Relaxed structures: Fm-3m Al(100) on I4/mmm TiGa3(001)

9 cells of Al(100) on 5 of TiGa3(001), with [01-1] along [120]; the film is strained by −0.6% and −0.6% in the plane and +0.8% along its normal. The learned potential PET-MAD placed the film on the substrate, for up to three pairs of terminations. DFT then relaxed up to 6 Å on each side of the interface, with the rest of the substrate held and the rest of the film rigid, and the same atoms of each slab alone.

The interface (Al54Ga45Ti15), relaxed in r2SCAN+rVV10:
114
Lattice="3.7507 7.5015 0 -7.5015 3.7507 0 0 0 38.4" pbc="T T F"
Ga -3.749 1.879 7.601
Ga 0.002 1.879 7.601
Ga -5.626 3.754 7.596
Ga -1.876 3.753 7.596
Ga 1.875 3.753 7.596
Ga -3.749 5.629 7.601
Ga 0.002 5.629 7.601
Ga -1.876 7.504 7.596
Ga 1.875 7.504 7.596
Ga -3.749 9.38 7.601
Ga -1.871 1.872 9.727
Ga -5.622 5.623 9.727
Ga -1.871 5.623 9.727
Ga 1.88 5.623 9.727
Ga -1.871 9.373 9.727
Ti -3.75 3.745 9.841
Ti 0.001 3.745 9.841
Ti -3.75 7.496 9.841
Ti 0.001 7.496 9.841
Ti -3.75 11.247 9.841
Ga -3.748 1.877 11.939
Ga 0.003 1.877 11.939
Ga -5.626 3.752 11.939
Ga -1.875 3.752 11.939
Ga 1.876 3.752 11.939
Ga -3.748 5.627 11.939
Ga 0.003 5.627 11.939
Ga -1.875 7.503 11.939
Ga 1.876 7.503 11.939
Ga -3.748 9.378 11.939
Ga -0.003 0.001 14.091
Ti -1.881 1.881 14.128
Ga -0.005 3.748 14.128
Ga -3.745 3.754 14.128
Ti -5.626 5.627 14.117
Ti -1.87 5.622 14.128
Ti 1.866 5.623 14.121
Ga -3.747 7.501 14.092
Ga 0 7.502 14.117
Ti -1.865 9.38 14.121
Ga -3.743 1.874 16.313
Ga -0.014 1.89 16.277
Ga -5.625 3.75 16.274
Ga -1.876 3.752 16.339
Ga 1.873 3.753 16.274
Ga -3.737 5.614 16.278
Ga -0.008 5.629 16.313
Ga -1.883 7.487 16.281
Ga 1.882 7.518 16.28
Ga -3.751 9.378 16.26
Ti -7.468 3.794 18.364
Ti -3.786 7.461 18.365
Ti 0 7.503 18.438
Ti -3.779 3.701 18.517
Ti 0.026 3.805 18.517
Ga -5.627 5.628 18.463
Ga 1.925 5.688 18.504
Ga -1.926 9.317 18.505
Ga -1.834 1.872 18.656
Ga -1.918 5.634 18.659
Al 0.271 2.013 20.603
Al -5.867 3.34 20.585
Al -4.025 5.491 20.605
Al 2.383 7.301 20.607
Al -2.392 7.709 20.611
Al -5.391 7.915 20.585
Al -1.876 3.753 20.672
Al -0.11 5.956 20.66
Al 0.104 9.056 20.655
Al -3.749 9.381 22.591
Al -1.417 1.82 22.675
Al -3.831 3.282 22.697
Al 0.082 4.222 22.697
Al -2.333 5.685 22.675
Al -6.33 4.449 22.867
Al -4.917 6.812 22.868
Al 1.194 6.807 22.871
Al -1.189 8.198 22.87
Al -1.874 3.753 24.675
Al 1.894 4.997 24.729
Al -3.119 7.516 24.727
Al 3.123 7.492 24.727
Al -1.89 10.011 24.728
Al 0.604 2.515 24.753
Al -4.351 4.991 24.752
Al -0.636 6.231 24.757
Al 0.64 8.776 24.757
Al -1.248 1.877 26.709
Al -3.749 3.128 26.709
Al -6.249 4.378 26.709
Al 0.002 4.378 26.709
Al -2.498 5.628 26.709
Al -4.999 6.878 26.709
Al 1.252 6.878 26.709
Al -1.248 8.129 26.709
Al -3.749 9.379 26.709
Al 0.626 2.503 28.732
Al -1.874 3.753 28.732
Al -4.375 5.003 28.732
Al 1.877 5.003 28.732
Al -0.624 6.254 28.732
Al -3.124 7.504 28.732
Al 3.127 7.504 28.732
Al 0.626 8.754 28.732
Al -1.874 10.004 28.732
Al -1.248 1.876 30.771
Al -3.748 3.126 30.771
Al -6.248 4.377 30.771
Al 0.003 4.377 30.771
Al -2.498 5.627 30.771
Al -4.998 6.877 30.771
Al 1.253 6.877 30.771
Al -1.248 8.127 30.771
Al -3.748 9.377 30.771

The strained slab of Fm-3m Al(100) alone (Al54), relaxed in r2SCAN+rVV10:
54
Lattice="3.7507 7.5015 0 -7.5015 3.7507 0 0 0 24" pbc="T T F"
Al 0.629 2.5 7.12
Al -1.872 3.751 7.12
Al -4.372 5.001 7.12
Al 1.879 5.001 7.12
Al -0.621 6.251 7.12
Al -3.122 7.501 7.12
Al 3.129 7.501 7.12
Al 0.629 8.752 7.12
Al -1.872 10.002 7.12
Al -1.246 1.875 9.076
Al -3.747 3.126 9.076
Al -6.247 4.376 9.076
Al 0.004 4.376 9.076
Al -2.497 5.626 9.076
Al -4.997 6.876 9.076
Al 1.254 6.876 9.076
Al -1.247 8.127 9.076
Al -3.747 9.377 9.076
Al 0.629 2.5 10.989
Al -1.872 3.751 10.989
Al -4.372 5.001 10.989
Al 1.879 5.001 10.989
Al -0.621 6.251 10.989
Al -3.122 7.501 10.989
Al 3.129 7.501 10.989
Al 0.629 8.752 10.989
Al -1.872 10.002 10.989
Al -1.247 1.875 13.014
Al -3.748 3.126 13.014
Al -6.248 4.376 13.014
Al 0.003 4.376 13.014
Al -2.497 5.626 13.014
Al -4.998 6.876 13.014
Al 1.253 6.876 13.014
Al -1.247 8.127 13.014
Al -3.748 9.377 13.014
Al 0.628 2.501 15.037
Al -1.873 3.751 15.037
Al -4.373 5.001 15.037
Al 1.878 5.001 15.037
Al -0.623 6.252 15.037
Al -3.123 7.502 15.037
Al 3.128 7.502 15.037
Al 0.628 8.752 15.037
Al -1.873 10.002 15.037
Al -1.246 1.874 17.076
Al -3.747 3.124 17.076
Al -6.247 4.374 17.076
Al 0.004 4.374 17.076
Al -2.497 5.625 17.076
Al -4.997 6.875 17.076
Al 1.254 6.875 17.076
Al -1.246 8.125 17.076
Al -3.747 9.375 17.076

The interface (Al54Ga45Ti15), relaxed in r2SCAN+rVV10:
114
Lattice="3.7507 7.5015 0 -7.5015 3.7507 0 0 0 38.4" pbc="T T F"
Ga -3.746 3.735 7.524
Ga 0.005 3.735 7.524
Ga -3.746 7.486 7.524
Ga 0.005 7.486 7.524
Ga -3.746 11.237 7.524
Ti -1.871 1.864 7.84
Ti -5.622 5.615 7.84
Ti -1.871 5.615 7.84
Ti 1.88 5.615 7.84
Ti -1.871 9.365 7.84
Ga 0.003 1.872 9.933
Ga -5.62 3.747 9.932
Ga -1.869 3.747 9.932
Ga -3.748 5.623 9.933
Ga 0.003 5.623 9.933
Ga -5.62 7.498 9.932
Ga -1.869 7.498 9.932
Ga 1.882 7.498 9.932
Ga -3.748 9.374 9.933
Ga 0.003 9.374 9.933
Ga -1.873 1.871 12.065
Ga -5.623 5.622 12.065
Ga -1.873 5.622 12.065
Ga 1.878 5.622 12.065
Ga -1.873 9.373 12.065
Ti -3.75 3.747 12.181
Ti 0.001 3.747 12.181
Ti -3.75 7.498 12.181
Ti 0.001 7.498 12.181
Ti -3.75 11.248 12.181
Ga 0.004 1.869 14.319
Ga -5.628 3.745 14.315
Ga -1.874 3.747 14.312
Ga -3.751 5.624 14.319
Ga 0.004 5.62 14.31
Ga -5.621 7.499 14.313
Ga -1.875 7.498 14.32
Ga 1.879 7.498 14.322
Ga -3.749 9.373 14.323
Ga -0.001 9.375 14.31
Ga -3.759 3.746 16.425
Ga 0.01 3.747 16.423
Ga -3.75 7.505 16.448
Ga 0.001 7.499 16.418
Ti -1.872 1.872 16.518
Ti -5.623 5.621 16.531
Ti -1.877 5.622 16.516
Ti 1.884 5.629 16.542
Ti -1.882 9.368 16.544
Ga -3.747 11.242 16.451
Ga -1.878 3.754 18.516
Ga -0.048 1.842 18.571
Ga -3.777 1.905 18.584
Ga -5.622 3.806 18.634
Ga 0.039 5.589 18.569
Ga -3.706 5.656 18.57
Ga -5.631 7.433 18.619
Ga -1.816 7.486 18.597
Ga 1.826 7.508 18.596
Ga -3.751 9.365 18.714
Al -3.156 7.411 20.838
Al 3.236 7.467 20.821
Al 1.885 4.998 20.893
Al 0.71 8.654 20.946
Al -1.799 9.875 20.87
Al 0.703 2.482 20.956
Al -1.83 3.682 21.026
Al -4.362 4.894 20.951
Al -0.629 6.218 20.959
Al -1.2 1.78 22.825
Al -3.731 3.052 22.821
Al -6.231 4.29 22.808
Al 0.06 4.32 22.827
Al -2.469 5.589 22.827
Al -4.94 6.827 22.814
Al 1.321 6.803 22.816
Al -1.231 8.075 22.813
Al -3.704 9.315 22.789
Al -1.833 3.684 24.744
Al 0.677 2.437 24.761
Al -4.344 4.932 24.762
Al 1.924 4.947 24.772
Al -0.587 6.191 24.761
Al -3.089 7.446 24.774
Al 3.175 7.428 24.776
Al 0.671 8.684 24.764
Al -1.839 9.929 24.774
Al -1.208 1.811 26.764
Al -3.708 3.061 26.764
Al -6.209 4.311 26.764
Al 0.042 4.311 26.764
Al -2.458 5.561 26.764
Al -4.959 6.812 26.764
Al 1.293 6.812 26.764
Al -1.208 8.062 26.764
Al -3.708 9.312 26.764
Al 0.667 2.436 28.788
Al -1.834 3.686 28.788
Al -4.334 4.937 28.788
Al 1.917 4.937 28.788
Al -0.584 6.187 28.788
Al -3.084 7.437 28.788
Al 3.167 7.437 28.788
Al 0.667 8.687 28.788
Al -1.834 9.938 28.788
Al -1.207 1.809 30.827
Al -3.708 3.059 30.827
Al -6.208 4.31 30.827
Al 0.043 4.31 30.827
Al -2.458 5.56 30.827
Al -4.958 6.81 30.827
Al 1.293 6.81 30.827
Al -1.207 8.06 30.827
Al -3.708 9.311 30.827
